Relaxed structures from a DFT study of Mn on Nb's site at the 1/2⟨111⟩ screw dislocation in Nb (Im-3m)

They can include metastable forms and reference structures, such as a clean host or a free molecule. Learned potentials proposed many of the starting structures, and made any amorphous part.

The defect in the dipole's cell (MnNb404), relaxed in PBEsol with the first 222 atoms held:
405
Lattice="20.0833 -20.8592 1.4861 20.0833 20.8592 -1.4861 0 0 8.5031" pbc="T T T"
Nb 20.99 17.399 -1.175
Nb 11.526 10.426 -0.655
Nb 15.645 8.146 -0.403
Nb 15.648 12.7 -0.422
Nb 19.699 5.807 -0.261
Nb 19.711 10.424 -0.332
Nb 19.703 15.042 -0.294
Nb 15.62 3.591 -0.241
Nb 19.57 1.177 -0.067
Nb 6.013 5.881 -0.106
Nb 19.572 19.676 -0.13
Nb 15.473 -1.025 0.122
Nb 10.142 3.651 0.221
Nb 10.147 8.156 0.206
Nb 27.484 -3.616 0.392
Nb 4.822 -1.022 0.353
Nb 14.277 5.873 0.534
Nb 14.278 10.423 0.451
Nb 18.362 8.129 0.621
Nb 18.365 12.718 0.604
Nb 22.359 15.099 0.624
Nb 8.775 1.329 0.714
Nb 4.669 3.598 0.686
Nb 18.322 17.317 0.713
Nb 31.622 -5.887 0.841
Nb 18.316 3.533 0.764
Nb 22.243 1.089 0.862
Nb 14.212 1.311 0.86
Nb 18.139 -1.093 1.017
Nb 8.76 5.883 1.038
Nb 22.065 -3.538 1.114
Nb 35.714 -3.602 1.193
Nb 3.562 -3.392 1.203
Nb 7.447 -1.036 1.178
Nb 22.019 -8.134 1.258
Nb 26.105 -5.878 1.344
Nb 12.903 8.155 1.34
Nb 12.908 12.694 1.323
Nb 26.103 -10.428 1.428
Nb 3.401 1.272 1.47
Nb 12.898 3.611 1.486
Nb 17.011 10.423 1.508
Nb 17.003 5.857 1.586
Nb 21.047 12.747 1.558
Nb 17.01 14.989 1.551
Nb 30.235 -8.16 1.673
Nb 30.24 -3.655 1.658
Nb 10.145 -1.034 1.655
Nb 20.987 3.453 1.705
Nb 20.99 17.399 1.659
Nb 16.892 1.268 1.823
Nb 7.389 3.617 1.793
Nb 20.811 -1.182 1.946
Nb 20.809 -19.681 2.008
Nb 34.369 -5.885 1.985
Nb 20.682 -5.812 2.14
Nb 24.762 -3.595 2.12
Nb 12.847 -1.041 2.131
Nb 11.53 5.879 2.225
Nb 11.526 10.426 2.18
Nb 24.733 -12.705 2.3
Nb 24.736 -8.151 2.282
Nb 2.158 -1.094 2.29
Nb 6.077 1.315 2.434
Nb 15.645 8.146 2.431
Nb 15.648 12.7 2.413
Nb 28.855 -10.43 2.534
Nb 28.852 -5.884 2.488
Nb 19.711 10.424 2.502
Nb 19.703 15.042 2.541
Nb 11.511 1.324 2.578
Nb 15.62 3.591 2.593
Nb 19.699 5.807 2.573
Nb 6.013 5.881 2.729
Nb 19.572 19.676 2.705
Nb 19.57 1.177 2.767
Nb 32.993 -3.622 2.92
Nb 23.49 -1.273 2.89
Nb 19.394 -3.457 3.008
Nb 15.473 -1.025 2.956
Nb 10.147 8.156 3.04
Nb 23.378 -5.862 3.127
Nb 10.142 3.651 3.055
Nb 23.371 -14.994 3.162
Nb 23.37 -10.428 3.205
Nb 27.484 -3.616 3.227
Nb 4.822 -1.022 3.187
Nb 14.278 10.423 3.285
Nb 27.473 -12.699 3.39
Nb 27.478 -8.159 3.373
Nb 14.277 5.873 3.369
Nb 18.365 12.718 3.439
Nb 8.775 1.329 3.548
Nb 4.669 3.598 3.52
Nb 18.362 8.129 3.456
Nb 22.359 15.099 3.459
Nb 18.322 17.317 3.547
Nb 18.316 3.533 3.599
Nb 31.622 -5.887 3.676
Nb 22.243 1.089 3.696
Nb 14.212 1.311 3.694
Nb 22.065 -3.538 3.949
Nb 18.139 -1.093 3.851
Nb 8.76 5.883 3.872
Nb 22.059 -17.322 4
Nb 35.714 -3.602 4.027
Nb 3.562 -3.392 4.038
Nb 7.447 -1.036 4.012
Nb 22.019 -8.134 4.092
Nb 26.105 -5.878 4.179
Nb 12.903 8.155 4.175
Nb 12.908 12.694 4.157
Nb 26.103 -10.428 4.262
Nb 3.401 1.272 4.305
Nb 12.898 3.611 4.321
Nb 17.011 10.423 4.342
Nb 17.003 5.857 4.421
Nb 21.047 12.747 4.392
Nb 17.01 14.989 4.386
Nb 30.235 -8.16 4.508
Nb 30.24 -3.655 4.492
Nb 10.145 -1.034 4.489
Nb 20.987 3.453 4.539
Nb 20.99 17.399 4.494
Nb 7.389 3.617 4.627
Nb 16.892 1.268 4.657
Nb 20.809 -19.681 4.843
Nb 34.369 -5.885 4.819
Nb 20.811 -1.182 4.78
Nb 20.682 -5.812 4.975
Nb 24.762 -3.596 4.954
Nb 12.847 -1.041 4.966
Nb 11.526 10.426 5.014
Nb 24.733 -12.705 5.135
Nb 24.736 -8.151 5.116
Nb 2.158 -1.094 5.124
Nb 11.53 5.879 5.059
Nb 15.648 12.7 5.247
Nb 28.852 -5.884 5.322
Nb 6.077 1.315 5.268
Nb 15.645 8.146 5.265
Nb 19.711 10.424 5.336
Nb 28.855 -10.43 5.368
Nb 11.511 1.324 5.412
Nb 15.62 3.591 5.428
Nb 19.699 5.807 5.407
Nb 19.703 15.042 5.375
Nb 19.572 19.676 5.539
Nb 19.57 1.177 5.602
Nb 6.013 5.881 5.563
Nb 23.49 -1.273 5.725
Nb 32.993 -3.622 5.755
Nb 19.394 -3.457 5.843
Nb 15.473 -1.025 5.79
Nb 10.142 3.651 5.89
Nb 10.147 8.156 5.874
Nb 23.371 -14.994 5.996
Nb 23.37 -10.427 6.039
Nb 23.378 -5.862 5.961
Nb 4.822 -1.022 6.022
Nb 27.484 -3.616 6.061
Nb 14.278 10.423 6.12
Nb 27.473 -12.699 6.225
Nb 27.478 -8.159 6.207
Nb 14.277 5.873 6.203
Nb 18.362 8.129 6.29
Nb 18.365 12.718 6.273
Nb 22.359 15.099 6.293
Nb 8.775 1.329 6.382
Nb 18.316 3.533 6.433
Nb 4.669 3.598 6.355
Nb 18.322 17.317 6.382
Nb 31.622 -5.887 6.51
Nb 22.243 1.089 6.53
Nb 14.212 1.311 6.529
Nb 18.139 -1.093 6.686
Nb 8.76 5.883 6.706
Nb 22.059 -17.322 6.834
Nb 22.065 -3.538 6.783
Nb 7.447 -1.036 6.847
Nb 22.019 -8.134 6.926
Nb 35.714 -3.602 6.861
Nb 3.562 -3.392 6.872
Nb 26.105 -5.878 7.013
Nb 12.903 8.155 7.009
Nb 12.908 12.694 6.991
Nb 26.103 -10.428 7.097
Nb 3.401 1.272 7.139
Nb 12.898 3.611 7.155
Nb 17.011 10.423 7.177
Nb 21.047 12.747 7.226
Nb 17.01 14.989 7.22
Nb 30.235 -8.16 7.342
Nb 30.24 -3.655 7.327
Nb 10.145 -1.034 7.324
Nb 17.003 5.857 7.255
Nb 20.987 3.453 7.373
Nb 16.892 1.268 7.491
Nb 7.389 3.617 7.461
Nb 20.811 -1.182 7.614
Nb 20.809 -19.681 7.677
Nb 34.369 -5.885 7.653
Nb 20.682 -5.812 7.809
Nb 24.762 -3.595 7.789
Nb 12.847 -1.041 7.8
Nb 11.53 5.879 7.894
Nb 24.733 -12.705 7.969
Nb 24.736 -8.151 7.951
Nb 2.158 -1.094 7.958
Nb 6.077 1.315 8.103
Nb 28.855 -10.43 8.202
Nb 28.852 -5.884 8.157
Nb 11.511 1.324 8.247
Nb 32.993 -3.622 8.589
Nb 23.49 -1.273 8.559
Nb 19.394 -3.457 8.677
Nb 23.371 -14.994 8.831
Nb 23.378 -5.862 8.795
Nb 23.37 -10.427 8.874
Nb 27.478 -8.159 9.042
Nb 27.473 -12.699 9.059
Nb 22.059 -17.322 9.669
Nb 27.633 10.417 -0.599
Nb 23.694 8.081 -0.388
Nb 23.694 12.77 -0.398
Nb 34.167 3.389 -0.151
Nb 30.238 1.043 0.227
Nb 30.274 5.801 0.177
Nb 36.978 -1.273 0.408
Nb 26.329 8.072 0.422
Nb 26.318 12.778 0.426
Nb 11.457 -8.106 0.645
Nb 11.462 -3.393 0.558
Nb 26.302 3.374 0.583
Nb 22.361 5.753 0.649
Nb 22.376 10.426 0.581
Nb 32.933 1.05 0.704
Nb 36.812 3.399 0.681
Nb 7.54 -5.734 0.917
Nb 26.171 -1.313 1.019
Nb 32.838 5.743 0.96
Nb 18.022 -5.762 1.225
Nb 31.606 -1.325 1.169
Nb 28.938 8.08 1.223
Nb 18.015 -15.096 1.265
Nb 22.016 -12.722 1.278
Nb 18.001 -10.437 1.303
Nb 14.086 -3.377 1.293
Nb 28.927 3.396 1.315
Nb 13.974 -12.788 1.437
Nb 14.064 -8.099 1.436
Nb 25.012 10.421 1.428
Nb 35.556 1.025 1.527
Nb 25.003 5.728 1.492
Nb 24.993 15.13 1.474
Nb 21.049 8.103 1.569
Nb 10.188 -10.502 1.652
Nb 10.148 -5.751 1.673
Nb 24.911 1.023 1.756
Nb 31.548 3.409 1.943
Nb 31.545 8.079 1.934
Nb 6.208 -3.373 2.031
Nb 16.736 -3.395 2.118
Nb 28.874 -1.325 2.134
Nb 20.677 -15.046 2.176
Nb 20.668 -10.43 2.215
Nb 27.633 10.42 2.233
Nb 16.678 -12.776 2.278
Nb 16.683 -8.096 2.262
Nb 34.302 -1.314 2.28
Nb 27.635 5.731 2.284
Nb 12.761 -5.744 2.42
Nb 38.221 1.093 2.424
Nb 23.693 8.081 2.447
Nb 23.695 12.771 2.437
Nb 12.755 -10.453 2.469
Nb 27.54 1.042 2.58
Nb 23.65 3.389 2.59
Nb 8.846 -8.099 2.701
Nb 34.174 3.377 2.691
Nb 8.833 -3.387 2.768
Nb 30.243 5.755 3.041
Nb 19.389 -17.4 3.057
Nb 19.333 -8.111 3.143
Nb 30.24 1.044 3.058
Nb 15.377 -15.115 3.243
Nb 19.329 -12.752 3.164
Nb 15.387 -5.733 3.212
Nb 36.979 -1.274 3.242
Nb 15.366 -10.451 3.279
Nb 26.313 8.072 3.271
Nb 26.315 12.775 3.259
Nb 11.462 -3.392 3.392
Nb 26.299 3.376 3.416
Nb 22.374 10.426 3.414
Nb 11.452 -8.113 3.475
Nb 32.931 1.046 3.54
Nb 36.815 3.396 3.515
Nb 22.359 5.753 3.482
Nb 7.538 -5.732 3.752
Nb 32.838 5.743 3.8
Nb 26.171 -1.313 3.853
Nb 31.607 -1.324 4.004
Nb 18.02 -15.1 4.096
Nb 22.015 -12.723 4.112
Nb 18.007 -10.432 4.134
Nb 18.021 -5.761 4.059
Nb 14.087 -3.377 4.127
Nb 28.922 3.393 4.15
Nb 28.943 8.08 4.059
Nb 14.053 -12.788 4.297
Nb 14.071 -8.086 4.279
Nb 24.994 5.725 4.329
Nb 25.004 10.424 4.266
Nb 24.995 15.128 4.309
Nb 35.557 1.024 4.362
Nb 21.047 8.103 4.405
Nb 10.158 -10.453 4.516
Nb 10.15 -5.75 4.503
Nb 24.912 1.025 4.591
Nb 31.554 3.408 4.785
Nb 6.208 -3.372 4.865
Nb 31.537 8.078 4.917
Nb 20.676 -15.047 5.013
Nb 16.736 -3.393 4.953
Nb 28.874 -1.322 4.968
Nb 16.688 -12.775 5.113
Nb 20.668 -10.429 5.052
Nb 16.686 -8.093 5.096
Nb 34.303 -1.316 5.114
Nb 27.633 5.744 5.124
Nb 27.631 10.407 5.074
Nb 12.755 -10.455 5.309
Nb 12.759 -5.739 5.258
Nb 38.222 1.091 5.259
Nb 23.695 8.08 5.281
Nb 23.693 12.769 5.273
Nb 27.538 1.043 5.415
Nb 23.648 3.391 5.425
Nb 8.841 -8.094 5.536
Nb 34.171 3.381 5.525
Nb 8.833 -3.389 5.604
Nb 19.387 -17.402 5.892
Nb 30.236 1.047 5.895
Nb 30.243 5.756 5.883
Nb 19.33 -12.751 5.998
Nb 19.331 -8.109 5.978
Nb 15.386 -5.732 6.045
Nb 15.375 -15.128 6.084
Nb 15.364 -10.439 6.12
Nb 36.979 -1.274 6.076
Nb 26.322 8.071 6.106
Nb 26.319 12.773 6.093
Nb 11.462 -3.392 6.227
Nb 26.302 3.378 6.25
Nb 11.461 -8.113 6.317
Nb 36.813 3.393 6.347
Nb 22.36 5.754 6.319
Nb 22.375 10.425 6.251
Nb 32.934 1.045 6.371
Nb 7.538 -5.732 6.586
Nb 26.171 -1.312 6.687
Nb 32.813 5.788 6.664
Nb 31.606 -1.325 6.837
Nb 18.012 -15.097 6.933
Nb 22.012 -12.723 6.947
Nb 18.022 -5.759 6.895
Nb 29.021 8.08 6.916
Nb 17.998 -10.435 6.972
Nb 14.087 -3.376 6.963
Nb 28.928 3.404 6.99
Nb 14.057 -12.788 7.134
Nb 14.067 -8.092 7.113
Nb 25.01 10.42 7.097
Nb 24.994 15.128 7.143
Nb 35.556 1.026 7.197
Nb 25 5.729 7.161
Nb 21.045 8.103 7.239
Nb 10.148 -5.756 7.34
Nb 10.158 -10.452 7.354
Nb 24.911 1.025 7.426
Nb 31.551 3.399 7.616
Nb 6.209 -3.373 7.699
Mn 31.541 8.079 7.677
Nb 20.675 -15.047 7.846
Nb 16.736 -3.394 7.787
Nb 28.873 -1.323 7.802
Nb 20.666 -10.429 7.885
Nb 16.684 -8.091 7.929
Nb 34.302 -1.314 7.949
Nb 16.671 -12.776 7.962
Nb 27.637 5.734 7.953
Nb 12.762 -5.74 8.088
Nb 38.221 1.093 8.093
Nb 12.725 -10.504 8.173
Nb 27.54 1.045 8.247
Nb 23.648 3.391 8.259
Nb 8.848 -8.105 8.378
Nb 8.834 -3.389 8.437
Nb 19.388 -17.401 8.726
Nb 19.329 -12.752 8.832
Nb 19.333 -8.11 8.812
Nb 15.376 -15.125 8.916
Nb 15.385 -5.735 8.881
Nb 15.364 -10.442 8.953

The defect in the dipole's cell (MnNb404), relaxed in PBEsol with the first 222 atoms held:
405
Lattice="20.0833 -20.8592 1.4861 20.0833 20.8592 -1.4861 0 0 8.5031" pbc="T T T"
Nb 20.99 17.399 -1.175
Nb 11.526 10.426 -0.655
Nb 15.645 8.146 -0.403
Nb 15.648 12.7 -0.422
Nb 19.711 10.424 -0.332
Nb 19.703 15.042 -0.294
Nb 15.62 3.591 -0.241
Nb 19.57 1.177 -0.067
Nb 6.013 5.881 -0.106
Nb 19.572 19.676 -0.13
Nb 15.473 -1.025 0.122
Nb 10.142 3.651 0.221
Nb 10.147 8.156 0.206
Nb 4.822 -1.022 0.353
Nb 14.277 5.873 0.534
Nb 14.278 10.423 0.451
Nb 11.462 -3.385 0.558
Nb 18.362 8.129 0.621
Nb 18.365 12.718 0.604
Nb 22.359 15.099 0.624
Nb 8.775 1.329 0.714
Nb 4.669 3.598 0.686
Nb 18.322 17.317 0.713
Nb 31.622 -5.887 0.841
Nb 18.316 3.533 0.764
Nb 14.212 1.311 0.86
Nb 18.139 -1.093 1.017
Nb 8.76 5.883 1.038
Nb 22.065 -3.538 1.114
Nb 18.024 -5.757 1.225
Nb 3.562 -3.392 1.203
Nb 7.447 -1.036 1.178
Nb 22.016 -12.722 1.275
Nb 22.019 -8.134 1.258
Nb 26.105 -5.878 1.344
Nb 14.088 -3.372 1.294
Nb 12.903 8.155 1.34
Nb 12.908 12.694 1.323
Nb 26.103 -10.428 1.428
Nb 3.401 1.272 1.47
Nb 12.898 3.611 1.486
Nb 17.011 10.423 1.508
Nb 17.003 5.857 1.586
Nb 21.047 12.747 1.558
Nb 17.01 14.989 1.551
Nb 30.235 -8.16 1.673
Nb 10.145 -1.034 1.655
Nb 20.99 17.399 1.659
Nb 16.892 1.268 1.823
Nb 7.389 3.617 1.793
Nb 20.811 -1.182 1.946
Nb 20.809 -19.681 2.008
Nb 34.369 -5.885 1.985
Nb 6.207 -3.37 2.03
Nb 20.682 -5.812 2.14
Nb 16.736 -3.391 2.119
Nb 12.847 -1.041 2.131
Nb 20.67 -10.429 2.211
Nb 11.53 5.879 2.225
Nb 11.526 10.426 2.18
Nb 24.733 -12.705 2.3
Nb 24.736 -8.151 2.282
Nb 2.158 -1.094 2.29
Nb 6.077 1.315 2.434
Nb 15.645 8.146 2.431
Nb 15.648 12.7 2.413
Nb 28.855 -10.43 2.534
Nb 28.852 -5.884 2.488
Nb 19.711 10.424 2.502
Nb 19.703 15.042 2.541
Nb 11.511 1.324 2.578
Nb 15.62 3.591 2.593
Nb 6.013 5.881 2.729
Nb 19.572 19.676 2.705
Nb 8.831 -3.384 2.768
Nb 19.57 1.177 2.767
Nb 19.394 -3.457 3.008
Nb 15.473 -1.025 2.956
Nb 10.147 8.156 3.04
Nb 19.336 -8.107 3.14
Nb 23.378 -5.862 3.127
Nb 10.142 3.651 3.055
Nb 23.371 -14.994 3.162
Nb 23.37 -10.428 3.205
Nb 4.822 -1.022 3.187
Nb 14.278 10.423 3.285
Nb 27.473 -12.699 3.39
Nb 27.478 -8.159 3.373
Nb 11.462 -3.385 3.392
Nb 14.277 5.873 3.369
Nb 18.365 12.718 3.439
Nb 8.775 1.329 3.548
Nb 4.669 3.598 3.52
Nb 18.362 8.129 3.456
Nb 22.359 15.099 3.459
Nb 18.322 17.317 3.547
Nb 18.316 3.533 3.599
Nb 31.622 -5.887 3.676
Nb 14.212 1.311 3.694
Nb 22.065 -3.538 3.949
Nb 18.139 -1.093 3.851
Nb 8.76 5.883 3.872
Nb 22.059 -17.322 4
Nb 3.562 -3.392 4.038
Nb 7.447 -1.036 4.012
Nb 22.016 -12.722 4.109
Nb 22.019 -8.134 4.092
Nb 18.024 -5.757 4.059
Nb 14.088 -3.372 4.128
Nb 26.105 -5.878 4.179
Nb 12.903 8.155 4.175
Nb 12.908 12.694 4.157
Nb 26.103 -10.428 4.262
Nb 3.401 1.272 4.305
Nb 12.898 3.611 4.321
Nb 17.011 10.423 4.342
Nb 17.003 5.857 4.421
Nb 21.047 12.747 4.392
Nb 17.01 14.989 4.386
Nb 30.235 -8.16 4.508
Nb 10.145 -1.034 4.489
Nb 20.99 17.399 4.494
Nb 7.389 3.617 4.627
Nb 16.892 1.268 4.657
Nb 20.809 -19.681 4.843
Nb 34.369 -5.885 4.819
Nb 20.811 -1.182 4.78
Nb 6.207 -3.37 4.864
Nb 20.67 -10.429 5.046
Nb 20.682 -5.812 4.975
Nb 16.736 -3.391 4.953
Nb 12.847 -1.041 4.966
Nb 11.526 10.426 5.014
Nb 24.733 -12.705 5.135
Nb 24.736 -8.151 5.116
Nb 2.158 -1.094 5.124
Nb 11.53 5.879 5.059
Nb 15.648 12.7 5.247
Nb 28.852 -5.884 5.322
Nb 6.077 1.315 5.268
Nb 15.645 8.146 5.265
Nb 19.711 10.424 5.336
Nb 28.855 -10.43 5.368
Nb 11.511 1.324 5.412
Nb 15.62 3.591 5.428
Nb 19.703 15.042 5.375
Nb 19.572 19.676 5.539
Nb 8.831 -3.384 5.602
Nb 19.57 1.177 5.602
Nb 6.013 5.881 5.563
Nb 19.394 -3.457 5.843
Nb 15.473 -1.025 5.79
Nb 10.142 3.651 5.89
Nb 10.147 8.156 5.874
Nb 23.371 -14.994 5.996
Nb 23.37 -10.427 6.039
Nb 19.336 -8.107 5.975
Nb 23.378 -5.862 5.961
Nb 4.822 -1.022 6.022
Nb 14.278 10.423 6.12
Nb 27.473 -12.699 6.225
Nb 27.478 -8.159 6.207
Nb 11.462 -3.385 6.226
Nb 14.277 5.873 6.203
Nb 18.362 8.129 6.29
Nb 18.365 12.718 6.273
Nb 22.359 15.099 6.293
Nb 8.775 1.329 6.382
Nb 18.316 3.533 6.433
Nb 4.669 3.598 6.355
Nb 18.322 17.317 6.382
Nb 31.622 -5.887 6.51
Nb 14.212 1.311 6.529
Nb 18.139 -1.093 6.686
Nb 8.76 5.883 6.706
Nb 22.059 -17.322 6.834
Nb 22.065 -3.538 6.783
Nb 7.447 -1.036 6.847
Nb 22.016 -12.722 6.943
Nb 22.019 -8.134 6.926
Nb 18.024 -5.757 6.894
Nb 3.562 -3.392 6.872
Nb 26.105 -5.878 7.013
Nb 14.088 -3.372 6.962
Nb 12.903 8.155 7.009
Nb 12.908 12.694 6.991
Nb 26.103 -10.428 7.097
Nb 3.401 1.272 7.139
Nb 12.898 3.611 7.155
Nb 17.011 10.423 7.177
Nb 21.047 12.747 7.226
Nb 17.01 14.989 7.22
Nb 30.235 -8.16 7.342
Nb 10.145 -1.034 7.324
Nb 17.003 5.857 7.255
Nb 16.892 1.268 7.491
Nb 7.389 3.617 7.461
Nb 20.811 -1.182 7.614
Nb 20.809 -19.681 7.677
Nb 34.369 -5.885 7.653
Nb 6.207 -3.37 7.699
Nb 20.682 -5.812 7.809
Nb 16.736 -3.391 7.787
Nb 12.847 -1.041 7.8
Nb 20.67 -10.429 7.88
Nb 11.53 5.879 7.894
Nb 24.733 -12.705 7.969
Nb 24.736 -8.151 7.951
Nb 2.158 -1.094 7.958
Nb 6.077 1.315 8.103
Nb 28.855 -10.43 8.202
Nb 28.852 -5.884 8.157
Nb 11.511 1.324 8.247
Nb 8.831 -3.384 8.437
Nb 19.394 -3.457 8.677
Nb 23.371 -14.994 8.831
Nb 19.336 -8.107 8.809
Nb 23.378 -5.862 8.795
Nb 23.37 -10.427 8.874
Nb 27.478 -8.159 9.042
Nb 27.473 -12.699 9.059
Nb 22.059 -17.322 9.669
Nb 27.625 10.405 -0.592
Nb 23.698 8.073 -0.39
Nb 23.693 12.768 -0.394
Nb 19.699 5.808 -0.265
Nb 34.157 3.379 -0.141
Nb 30.236 1.05 0.224
Mn 30.233 5.746 0.21
Nb 27.487 -3.611 0.39
Nb 36.976 -1.271 0.41
Nb 26.325 8.06 0.432
Nb 26.314 12.775 0.426
Nb 11.457 -8.098 0.642
Nb 26.31 3.38 0.575
Nb 22.362 5.753 0.645
Nb 22.377 10.423 0.582
Nb 32.924 1.056 0.707
Nb 36.813 3.395 0.688
Nb 7.537 -5.732 0.918
Nb 22.247 1.092 0.858
Nb 26.175 -1.308 1.015
Nb 32.749 5.722 0.952
Nb 35.71 -3.599 1.194
Nb 31.605 -1.316 1.176
Nb 28.964 8.009 1.201
Nb 18.018 -15.103 1.263
Nb 18.005 -10.433 1.297
Nb 28.955 3.444 1.284
Nb 14.068 -8.084 1.439
Nb 25.01 10.421 1.434
Nb 14.056 -12.799 1.46
Nb 35.55 1.03 1.533
Nb 25.011 5.723 1.482
Nb 24.993 15.13 1.475
Nb 21.049 8.103 1.568
Nb 10.149 -10.454 1.682
Nb 10.148 -5.747 1.67
Nb 30.239 -3.649 1.658
Nb 20.991 3.453 1.699
Nb 24.917 1.028 1.752
Nb 31.541 3.403 1.943
Nb 31.533 8.059 2.005
Nb 24.764 -3.593 2.119
Nb 28.872 -1.317 2.131
Nb 20.678 -15.046 2.176
Nb 27.624 10.41 2.234
Nb 16.683 -12.783 2.283
Nb 16.69 -8.089 2.258
Nb 34.3 -1.312 2.283
Nb 27.632 5.722 2.279
Nb 12.759 -5.732 2.42
Nb 38.22 1.092 2.427
Nb 23.7 8.075 2.443
Nb 23.692 12.771 2.439
Nb 12.757 -10.454 2.47
Nb 27.543 1.051 2.568
Nb 23.654 3.394 2.583
Nb 19.703 5.807 2.569
Nb 8.84 -8.098 2.708
Nb 34.163 3.388 2.689
Nb 32.99 -3.616 2.923
Nb 23.493 -1.27 2.888
Nb 30.239 5.736 2.969
Nb 19.39 -17.403 3.058
Nb 30.234 1.062 3.054
Nb 15.379 -15.136 3.245
Nb 19.332 -12.753 3.16
Nb 15.387 -5.73 3.211
Nb 27.486 -3.613 3.225
Nb 36.976 -1.272 3.244
Nb 15.371 -10.442 3.279
Nb 26.325 8.064 3.265
Nb 26.313 12.777 3.262
Nb 26.306 3.376 3.407
Nb 22.378 10.424 3.416
Nb 11.456 -8.103 3.478
Nb 32.93 1.043 3.548
Nb 36.819 3.391 3.519
Nb 22.36 5.754 3.479
Nb 22.248 1.09 3.691
Nb 7.537 -5.73 3.752
Nb 26.173 -1.31 3.85
Nb 32.828 5.722 3.808
Nb 35.711 -3.6 4.028
Nb 31.604 -1.317 4.008
Nb 18.017 -15.103 4.099
Nb 18.006 -10.433 4.13
Nb 28.929 3.404 4.148
Nb 28.934 8.059 4.065
Nb 14.06 -12.807 4.29
Nb 14.07 -8.082 4.272
Nb 24.996 5.724 4.329
Nb 25.007 10.419 4.268
Nb 24.993 15.131 4.309
Nb 35.553 1.028 4.367
Nb 21.047 8.103 4.401
Nb 10.145 -10.461 4.513
Nb 10.147 -5.746 4.504
Nb 30.239 -3.648 4.492
Nb 20.988 3.453 4.532
Nb 24.915 1.03 4.585
Nb 31.54 3.403 4.787
Nb 31.533 8.058 4.845
Nb 20.677 -15.047 5.009
Nb 24.764 -3.594 4.954
Nb 28.874 -1.315 4.966
Nb 16.69 -12.778 5.115
Nb 16.689 -8.088 5.093
Nb 34.301 -1.314 5.117
Nb 27.638 5.723 5.115
Nb 27.618 10.418 5.069
Nb 12.764 -10.442 5.312
Nb 12.759 -5.733 5.254
Nb 38.218 1.091 5.263
Nb 23.691 8.078 5.281
Nb 23.693 12.768 5.275
Nb 27.539 1.047 5.403
Nb 23.646 3.392 5.419
Nb 19.701 5.808 5.405
Nb 8.842 -8.096 5.538
Nb 34.162 3.375 5.529
Nb 23.494 -1.269 5.723
Nb 32.99 -3.617 5.758
Nb 19.391 -17.404 5.895
Nb 30.238 1.062 5.897
Nb 19.333 -12.752 5.996
Nb 15.388 -5.728 6.045
Nb 30.229 5.737 5.951
Nb 15.387 -15.135 6.081
Nb 15.374 -10.438 6.114
Nb 27.487 -3.611 6.059
Nb 36.977 -1.274 6.08
Nb 26.322 8.052 6.105
Nb 26.312 12.777 6.096
Nb 26.305 3.389 6.248
Nb 11.455 -8.098 6.315
Nb 22.362 5.753 6.313
Nb 22.376 10.422 6.252
Nb 32.925 1.048 6.382
Nb 36.811 3.394 6.356
Nb 22.246 1.092 6.527
Nb 7.537 -5.731 6.587
Nb 32.835 5.722 6.643
Nb 26.173 -1.308 6.684
Nb 31.606 -1.319 6.843
Nb 18.02 -15.102 6.932
Nb 35.71 -3.6 6.862
Nb 28.933 8.062 6.903
Nb 18.004 -10.431 6.966
Nb 28.928 3.405 6.992
Nb 14.057 -12.795 7.13
Nb 14.069 -8.082 7.106
Nb 25.011 10.416 7.103
Nb 24.993 15.129 7.144
Nb 35.55 1.026 7.2
Nb 25.005 5.723 7.164
Nb 21.047 8.102 7.237
Nb 10.148 -5.746 7.339
Nb 30.239 -3.649 7.327
Nb 10.153 -10.46 7.355
Nb 24.918 1.033 7.419
Nb 20.99 3.454 7.369
Nb 31.514 3.443 7.652
Nb 31.502 8.009 7.709
Nb 20.675 -15.047 7.845
Nb 24.764 -3.592 7.788
Nb 28.873 -1.314 7.798
Nb 16.691 -8.086 7.928
Nb 16.681 -12.781 7.952
Nb 34.299 -1.312 7.952
Nb 27.719 5.723 7.971
Nb 12.759 -10.448 8.148
Nb 12.759 -5.731 8.089
Nb 38.219 1.092 8.097
Nb 27.545 1.06 8.243
Nb 23.652 3.395 8.251
Nb 8.841 -8.102 8.376
Nb 32.99 -3.616 8.592
Nb 23.494 -1.268 8.557
Nb 19.388 -17.404 8.728
Nb 19.331 -12.752 8.829
Nb 15.372 -15.135 8.928
Nb 15.372 -10.436 8.947
Nb 15.388 -5.728 8.879
